Crystal record: Fr9Bi2Sb (Immm)

This crystal was built from Fr3Bi (Fm-3m; itself a constructed crystal) by replacing 33.3% of the Bi by Sb in an ordered pattern.

Structure relaxed by HSE06 in our DFT code. Also run on that structure: LAK (VASP). Relaxed separately: r2SCAN (our DFT code) and the machine-learned potential PET-MAD-S 1.6.

Computing times, on virtual CPUs of a shared AMD EPYC server
Method | k-points | One run
HSE06 (our DFT code) | 5×5×5 | 2.1 min on 16 CPUs
HSE06 (VASP) | 3×3×3 | not given
r2SCAN (our DFT code) | 5×5×5 | 2.9 min on 2 CPUs
LAK (VASP) | 5×5×5 | not given
OFR2 (VASP) | 5×5×5 | not given
PET-MAD-S 1.6 | n/a | under 1 s on 1 CPU
One run is the wall time to compute the 12-atom cell from scratch, at fixed geometry with those k-points, plus any analysis of its bands, orbitals and charges, which differs between methods. Semilocal runs correct the energies, forces and stresses of HSE06 (VASP) for a coarse k-mesh, and a single run's time leaves them out.

Spin-orbit coupling is left out of the properties listed below, though the crystal holds Bi and Sb. The density of states is a broadened average over interpolated bands, and can be 20% or more from the value at the Fermi level itself.

Band gap (eV): HSE06 gives 0.18, r2SCAN gives 0.22, LAK gives 0.00
Formation energy (eV/atom): HSE06 gives −0.295, r2SCAN gives −0.427, PET-MAD-S 1.6 gives −0.279
Volume per atom (Å³): HSE06 gives 54.85, r2SCAN gives 54.40, PET-MAD-S 1.6 gives 59.45
Bulk modulus (GPa): PET-MAD-S 1.6 gives 13
Density of states within 0.4 eV of E_F (states/eV per atom): LAK gives 0.64

At 0 K, PBEsol in our DFT code finds a vibration that is very soft or unstable.

data_Fr9Bi2Sb
_symmetry_space_group_name_H-M 'Immm'
_symmetry_Int_Tables_number 71
_cell_length_a 6.765
_cell_length_b 9.581
_cell_length_c 20.308
_cell_angle_alpha 90
_cell_angle_beta 90
_cell_angle_gamma 90
loop_
_atom_site_label
_atom_site_fract_x
_atom_site_fract_y
_atom_site_fract_z
Sb1 0.5 0 0
Bi1 0 0.5 0.1673
Fr1 0 0 0.173
Fr2 0 0 0.5
Fr3 0 0.2541 0.3366
Fr4 0 0.2422 0